Relaxed surfaces of MgAlFe2Ir4 (I41/amd)

Miller indices refer to the conventional cell with roughly a = 6.0 Å, c = 12.1 Å. A slab's termination, or an adsorbate's site, needn't be the most stable one. Unless it was free, the lattice is the bulk crystal's, which may come from another functional.

A (110) slab (6 Al, 12 Fe, 24 Ir and 6 Mg atoms, net moment 50.9 μB), relaxed in r2SCAN:
48
Lattice="7.3862 0 0 -2.446 6.9695 0 0 0 25.0612" pbc="T T F"
Mg 2.47 3.485 6.826
Al 0 0 7.128
Fe 4.899 1.742 7.214
Fe 0.041 5.227 7.214
Ir 2.442 0.816 7.292
Ir -0.07 2.609 7.34
Ir 5.011 4.361 7.34
Ir 2.499 6.154 7.292
Ir 6.18 0.891 9.329
Fe 1.261 1.723 9.298
Ir 3.691 2.655 9.326
Ir 1.25 4.315 9.326
Fe 3.68 5.246 9.298
Ir -1.239 6.078 9.329
Mg 3.693 0 9.381
Al -1.223 3.485 9.377
Fe 4.945 1.73 11.44
Ir 0.034 2.635 11.444
Ir 4.906 4.334 11.444
Fe -0.005 5.24 11.44
Mg 0 0 11.476
Ir 2.477 0.9 11.513
Al 2.47 3.485 11.45
Ir 2.464 6.07 11.513
Ir 3.687 2.585 13.548
Ir 1.254 4.384 13.548
Al 3.693 0 13.611
Ir 6.129 0.85 13.617
Fe 1.218 1.755 13.621
Mg -1.223 3.485 13.585
Fe 3.722 5.215 13.621
Ir -1.189 6.12 13.617
Al 0 0 15.685
Ir 2.473 0.83 15.736
Ir -0.016 2.593 15.732
Mg 2.47 3.485 15.68
Ir 4.957 4.376 15.732
Ir 2.468 6.139 15.736
Fe 4.903 1.762 15.763
Fe 0.038 5.208 15.763
Ir 6.234 0.876 17.721
Ir -1.293 6.094 17.721
Fe 1.264 1.743 17.847
Ir 3.722 2.669 17.77
Ir 1.219 4.3 17.77
Fe 3.676 5.227 17.847
Al -1.223 3.485 17.934
Mg 3.693 0 18.235

A (102) slab (10 Al, 20 Fe, 40 Ir and 10 Mg atoms, net moment 84.3 μB), relaxed in r2SCAN:
80
Lattice="6.0407 0 0 0 17.0648 0 0 0 22.915" pbc="T T F"
Mg 0 12.787 6.818
Mg 0 17.049 6.796
Fe 3.02 0.071 7.195
Al 0 4.269 7.155
Al 0 8.537 7.169
Fe 3.02 8.451 7.227
Fe 3.02 12.745 7.16
Ir 1.528 2.212 7.284
Ir 4.513 2.212 7.284
Fe 3.02 4.309 7.263
Ir 1.459 6.392 7.327
Ir 4.582 6.392 7.327
Ir 1.573 10.581 7.336
Ir 4.468 10.581 7.336
Ir 1.649 14.931 7.304
Ir 4.392 14.931 7.304
Fe 0 14.901 9.191
Fe 0 2.115 9.264
Fe 0 10.662 9.307
Ir 1.521 12.78 9.256
Ir 4.52 12.78 9.256
Ir 1.476 17.041 9.283
Ir 4.564 17.041 9.283
Mg 3.02 2.126 9.373
Ir 1.465 4.265 9.394
Ir 4.576 4.265 9.394
Fe 0 6.411 9.38
Mg 3.02 6.384 9.402
Ir 1.513 8.538 9.363
Ir 4.528 8.538 9.363
Al 3.02 10.657 9.374
Al 3.02 14.926 9.359
Fe 3.02 0.014 11.406
Mg 0 12.789 11.403
Fe 3.02 12.813 11.404
Ir 1.494 14.959 11.372
Ir 4.547 14.959 11.372
Al 0 17.058 11.4
Ir 1.449 2.123 11.457
Ir 4.592 2.123 11.457
Fe 3.02 4.231 11.509
Al 0 4.252 11.515
Ir 1.494 6.351 11.543
Ir 4.547 6.351 11.543
Mg 0 8.521 11.512
Fe 3.02 8.497 11.511
Ir 1.543 10.655 11.457
Ir 4.498 10.655 11.457
Mg 3.02 2.119 13.542
Al 3.02 10.653 13.541
Fe 0 14.899 13.535
Mg 3.02 14.926 13.513
Ir 1.465 17.045 13.521
Ir 4.576 17.045 13.521
Ir 1.476 4.269 13.632
Ir 4.564 4.269 13.632
Al 3.02 6.384 13.556
Fe 0 10.648 13.608
Ir 1.513 12.772 13.552
Ir 4.528 12.772 13.552
Fe 0 2.13 13.651
Fe 0 6.409 13.724
Ir 1.521 8.53 13.659
Ir 4.52 8.53 13.659
Ir 1.528 2.034 15.631
Ir 4.513 2.034 15.631
Ir 1.649 6.379 15.611
Ir 4.392 6.379 15.611
Ir 1.573 10.729 15.579
Ir 4.468 10.729 15.579
Ir 1.459 14.918 15.588
Ir 4.582 14.918 15.588
Fe 3.02 4.175 15.72
Al 0 12.774 15.746
Fe 3.02 12.859 15.687
Fe 3.02 17.001 15.652
Fe 3.02 8.565 15.755
Al 0 17.041 15.76
Mg 0 4.261 16.119
Mg 0 8.523 16.097

A (101) slab (8 Al, 16 Fe, 32 Ir and 8 Mg atoms, net moment 70.7 μB), relaxed in r2SCAN:
64
Lattice="6.0407 0 0 0 13.481 0 0 0 25.1206" pbc="T T F"
Ir 1.614 11.604 7.412
Ir 4.427 11.604 7.412
Mg 0 9.405 7.537
Mg 3.02 2.629 7.69
Fe 0 2.541 7.919
Fe 3.02 9.494 7.869
Ir 1.475 0.663 8.578
Ir 4.566 0.663 8.578
Ir 1.578 7.476 8.653
Ir 4.463 7.476 8.653
Al 0 5.478 9.1
Fe 3.02 5.415 9.16
Fe 0 12.109 9.209
Al 3.02 12.178 9.329
Ir 1.475 3.42 9.763
Ir 4.565 3.42 9.763
Ir 1.525 10.106 9.849
Ir 4.516 10.106 9.849
Al 0 1.366 10.528
Fe 3.02 1.385 10.483
Fe 0 8.102 10.532
Al 3.02 8.093 10.6
Ir 1.506 6.057 11.185
Ir 4.534 6.057 11.185
Ir 1.5 12.836 11.23
Ir 4.541 12.836 11.23
Mg 3.02 4.014 11.86
Fe 0 4.056 11.865
Mg 0 10.763 11.873
Fe 3.02 10.791 11.854
Ir 1.472 2.007 12.544
Ir 4.569 2.007 12.544
Ir 1.549 8.754 12.576
Ir 4.492 8.754 12.576
Mg 3.02 13.479 13.248
Mg 0 6.746 13.261
Fe 3.02 6.705 13.255
Fe 0 13.451 13.267
Ir 1.514 4.704 13.936
Ir 4.527 4.704 13.936
Ir 1.52 11.405 13.891
Ir 4.52 11.405 13.891
Al 0 2.668 14.52
Fe 3.02 2.659 14.589
Fe 0 9.375 14.638
Al 3.02 9.395 14.593
Ir 1.496 0.654 15.272
Ir 4.545 0.654 15.272
Ir 1.545 7.341 15.358
Ir 4.496 7.341 15.358
Al 0 12.064 15.792
Fe 3.02 12.133 15.912
Fe 0 5.346 15.961
Al 3.02 5.283 16.02
Ir 1.443 3.285 16.468
Ir 4.598 3.285 16.468
Ir 1.545 10.098 16.543
Ir 4.495 10.098 16.543
Fe 3.02 8.22 17.202
Fe 0 1.267 17.251
Mg 0 8.132 17.431
Mg 3.02 1.356 17.584
Ir 1.406 12.638 17.709
Ir 4.634 12.638 17.709

A (103) slab (8 Al, 16 Fe, 32 Ir and 8 Mg atoms, net moment 69.8 μB), relaxed in r2SCAN with the first 24 atoms held:
64
Lattice="6.0407 0 0 -3.0204 10.8818 0 0 0 27.2577" pbc="T T F"
Ir 1.554 4.582 11.317
Ir 4.486 4.582 11.317
Mg 0 6.674 11.735
Fe 3.02 6.692 11.763
Ir -1.51 8.802 12.129
Ir 1.51 8.802 12.129
Al 0 10.857 12.571
Fe 3.02 10.876 12.599
Ir 1.554 2.067 12.989
Ir 4.486 2.067 12.989
Fe 0 4.14 13.38
Al 3.02 4.159 13.408
Ir -1.51 6.214 13.85
Ir 1.51 6.214 13.85
Fe 0 8.324 14.216
Mg 3.02 8.342 14.244
Ir -1.466 10.434 14.662
Ir 1.466 10.434 14.662
Mg 0 1.644 15.08
Fe 3.02 1.662 15.108
Ir 1.51 3.772 15.474
Ir 4.531 3.772 15.474
Al 0 5.827 15.916
Fe 3.02 5.846 15.944
Mg 0 7.56 7.284
Ir 1.571 5.326 7.371
Ir 4.47 5.326 7.371
Fe 3.02 7.43 7.591
Mg 3.02 0.802 7.999
Ir -1.659 9.54 8.127
Ir 1.659 9.54 8.127
Fe 0 0.868 8.431
Ir 1.524 2.931 8.789
Ir 4.516 2.931 8.789
Fe 0 4.976 9.238
Al 3.02 4.985 9.31
Ir -1.526 7.08 9.646
Ir 1.526 7.08 9.646
Fe 0 9.17 9.982
Al 3.02 9.172 10.147
Ir 1.545 0.374 10.47
Ir 4.496 0.374 10.47
Fe 3.02 2.463 10.792
Mg 0 2.481 10.873
Ir -1.491 7.882 16.381
Ir 1.491 7.882 16.381
Al 0 10.009 16.677
Fe 3.02 9.981 16.77
Ir 1.503 1.196 17.162
Ir 4.538 1.196 17.162
Fe 0 3.304 17.548
Mg 3.02 3.317 17.555
Ir -1.5 5.463 18.05
Ir 1.5 5.463 18.05
Fe 0 7.526 18.484
Ir -1.393 9.672 18.701
Ir 1.393 9.672 18.701
Mg 3.02 7.568 18.806
Al 0 0.676 19.32
Fe 3.02 0.835 19.279
Ir 1.445 2.816 19.578
Ir 4.595 2.816 19.578
Al 0 4.798 19.944
Fe 3.02 4.72 19.97
